Relaxed structures from a DFT study of the recoil ejection of NH2 from the surface of amorphous Si2N2O with 1.7 NH2, 3.4 OH and 3.4 NH per nm²

They can include metastable forms, forms that only their symmetry keeps from distorting, and reference structures, such as a clean host or a free molecule. Many lattices were held, and may come from another functional. Learned potentials proposed many of the starting structures, and made any amorphous part.

A slab (24 H, 38 N, 18 O and 35 Si atoms), relaxed in r2SCAN with the first 43 atoms held:
115
Lattice="10.922 0 0 0.0679 10.7905 0 0 0 25.7" pbc="T T F"
H 0.708 9.594 2
H 10.115 7.177 2.79
N 0.896 10.101 2.853
H 7.609 5.787 2.981
H 4.85 7.588 3.139
H 3.106 3.447 3.18
H 0.412 4.178 3.151
H 6.426 8.573 3.28
H 3.903 5.499 3.486
H 7.761 3.693 3.649
O 9.733 1.228 3.785
H 4.053 0.94 3.923
N 7.094 8.241 3.956
Si 10.594 10.637 3.956
N 2.712 3.195 4.079
Si 4.576 6.609 4.206
Si 7.427 6.565 4.23
Si 10.137 7.73 4.165
N 9.49 9.339 4.226
N 7.232 0.273 4.261
Si 1.631 9.395 4.302
H 3.095 9.39 4.338
N 7.762 3.069 4.437
Si 1.142 3.917 4.402
H 6.286 0.528 4.525
Si 8.35 1.5 4.583
N 0.922 7.84 4.628
Si 3.59 1.934 4.909
Si 7.85 9.495 4.861
N 6.018 6.035 5.082
N 8.939 6.819 5.06
N 0.775 10.541 5.269
N 3.588 7.161 5.469
O 0.424 2.97 5.571
N 1.164 5.246 5.554
Si 1.85 6.815 5.665
O 4.874 2.335 5.835
O 2.588 1.441 6.069
Si 8.107 3.356 6.133
N 8.503 1.684 6.304
N 9.365 4.446 6.44
Si 9.002 6.091 6.548
Si 0.161 4.258 6.594
Si 1.459 0.439 6.61
N 7.649 9.655 6.616
Si 6.163 5.465 6.73
N 6.686 3.827 6.952
Si 3.834 7.179 7.191
Si 7.768 0.534 7.255
Si 5.57 2.562 7.292
O 10.336 6.604 7.296
N 2.104 7.258 7.349
O 2.45 10.034 7.278
N 7.524 6.305 7.395
O 4.797 5.891 7.499
N 0.436 1.039 7.892
N 6.267 1.102 7.966
Si 1.81 8.778 8.079
N 0.139 9.105 8.085
O 4.387 8.371 8.158
O 4.616 3.348 8.326
N 0.421 4.015 8.327
Si 7.959 9.213 8.334
N 8.804 10.729 8.536
Si 10.425 7.636 8.558
Si 10.47 10.611 8.686
Si 0.838 2.414 8.875
Si 7.999 6.415 9.04
N 8.825 7.914 8.976
N 2.456 2.225 9.344
N 6.64 9.344 9.443
Si 5.929 0.19 9.463
Si 3.684 3.369 9.62
Si 10.749 5.07 9.719
N 0.366 6.738 9.709
N 2.309 8.679 9.733
Si 3.986 8.98 9.677
N 8.985 5.158 9.77
N 4.315 10.69 9.779
O 3.175 4.815 10.117
O 10.915 2.149 10.277
N 6.878 6.463 10.31
O 10.73 10.475 10.316
Si 3.245 1.129 10.442
O 6.615 1.049 10.685
Si 6.447 8.11 10.733
Si 1.369 7.672 10.788
N 4.358 2.429 10.92
O 6.733 3.771 10.948
Si 7.719 5.069 11.004
N 4.773 8.213 10.968
Si 0.333 0.878 11.248
N 0.608 4.573 11.169
Si 6.011 2.378 11.41
H 4.242 7.465 11.414
N 2.016 0.676 11.545
H 0.335 3.676 11.549
Si 2.248 5.014 11.481
H 10.777 9.108 11.51
N 2.343 6.682 11.798
O 0.475 8.47 11.901
O 7.34 8.539 12.037
H 2.283 10.743 12.231
H 3.351 3.37 12.435
H 7.753 7.803 12.511
N 8.303 5.276 12.588
H 9.538 0.863 12.68
O 10.496 0.974 12.672
O 2.839 4.15 12.723
H 9.274 5.559 12.686
H 2.208 6.923 12.777
N 6.309 2.182 13.078
H 8.075 4.568 13.277
H 6.256 1.241 13.452
H 5.913 2.841 13.739
